Relaxed surfaces of SrNi7Al8 (P63/mmc)

Miller indices refer to the conventional cell with roughly a = 4.0 Å, c = 32.0 Å. A slab's termination, or an adsorbate's site, needn't be the most stable one. Unless it was free, the lattice is the bulk crystal's, which may come from another functional.

A (0001) slab (16 Al, 14 Ni and 2 Sr atoms), relaxed in r2SCAN with the first 22 atoms held:
32
Lattice="4.0567 0 0 -2.0284 3.5132 0 0 0 44.9667" pbc="T T F"
Al 0 2.342 12.574
Ni 0 0 13.395
Al 2.028 1.171 14.216
Ni 0 2.342 15.055
Al 0 0 15.881
Ni 2.028 1.171 16.677
Al 0 2.342 17.572
Ni 0 0 18.331
Al 2.028 1.171 19.09
Sr 0 2.342 21.352
Al 2.028 1.171 23.615
Ni 0 0 24.373
Al 0 2.342 25.132
Ni 2.028 1.171 26.027
Al 0 0 26.824
Ni 0 2.342 27.649
Al 2.028 1.171 28.488
Ni 0 0 29.309
Al 0 2.342 30.131
Ni 2.028 1.171 30.969
Al 0 0 31.795
Ni 0 2.342 32.592
Al 0 2.342 7.684
Ni 0 0 8.518
Al 2.028 1.171 9.183
Ni 0 2.342 10.11
Al 0 0 10.929
Ni 2.028 1.171 11.727
Al 2.028 1.171 33.501
Ni 0 0 34.22
Al 0 2.342 35.016
Sr 2.028 1.171 37.197

A (0001) slab (32 Al, 28 Ni and 4 Sr atoms), relaxed in r2SCAN:
64
Lattice="4.0567 0 0 0 7.0265 0 0 0 47.2291" pbc="T T F"
Sr 2.028 5.838 7.951
Al 0 4.512 9.94
Al 2.028 1.322 9.958
Ni 0 0 10.589
Ni 2.028 3.535 10.856
Al 2.028 5.893 11.441
Al 0 2.315 11.53
Ni 2.028 1.186 12.403
Ni 0 4.687 12.362
Al 0 7.025 13.131
Al 2.028 3.52 13.229
Ni 0 2.326 14.038
Ni 2.028 5.874 13.96
Al 0 4.69 14.835
Al 2.028 1.164 14.852
Ni 2.028 3.509 15.668
Ni 0 7.024 15.65
Al 0 2.341 16.497
Al 2.028 5.853 16.471
Ni 2.028 1.166 17.329
Ni 0 4.687 17.314
Al 2.028 3.515 18.147
Al 0 7.024 18.142
Ni 2.028 5.86 18.939
Ni 0 2.339 18.951
Al 2.028 1.171 19.839
Al 0 4.684 19.833
Ni 2.028 3.513 20.598
Ni 0 7.025 20.598
Al 2.028 5.854 21.348
Al 0 2.341 21.357
Sr 2.028 1.17 23.617
Sr 0 4.683 23.612
Al 0 2.341 25.881
Al 2.028 5.855 25.872
Ni 0 0 26.631
Ni 2.028 3.512 26.631
Al 2.028 1.171 27.396
Al 0 4.684 27.39
Ni 0 2.347 28.29
Ni 2.028 5.853 28.278
Al 0 0.002 29.082
Al 2.028 3.511 29.087
Ni 2.028 1.174 29.915
Ni 0 4.679 29.9
Al 2.028 5.854 30.732
Al 0 2.34 30.758
Ni 2.028 3.511 31.579
Ni 0 7.022 31.561
Al 2.028 1.176 32.394
Al 0 4.678 32.377
Ni 2.028 5.839 33.191
Ni 0 2.36 33.269
Al 0 0.007 34
Al 2.028 3.511 34.098
Ni 0 4.699 34.826
Ni 2.028 1.173 34.867
Al 2.028 5.828 35.699
Al 0 2.38 35.788
Ni 0 0.022 36.373
Ni 2.028 3.513 36.641
Al 2.028 0.999 37.289
Al 0 4.835 37.271
Sr 0 2.325 39.278
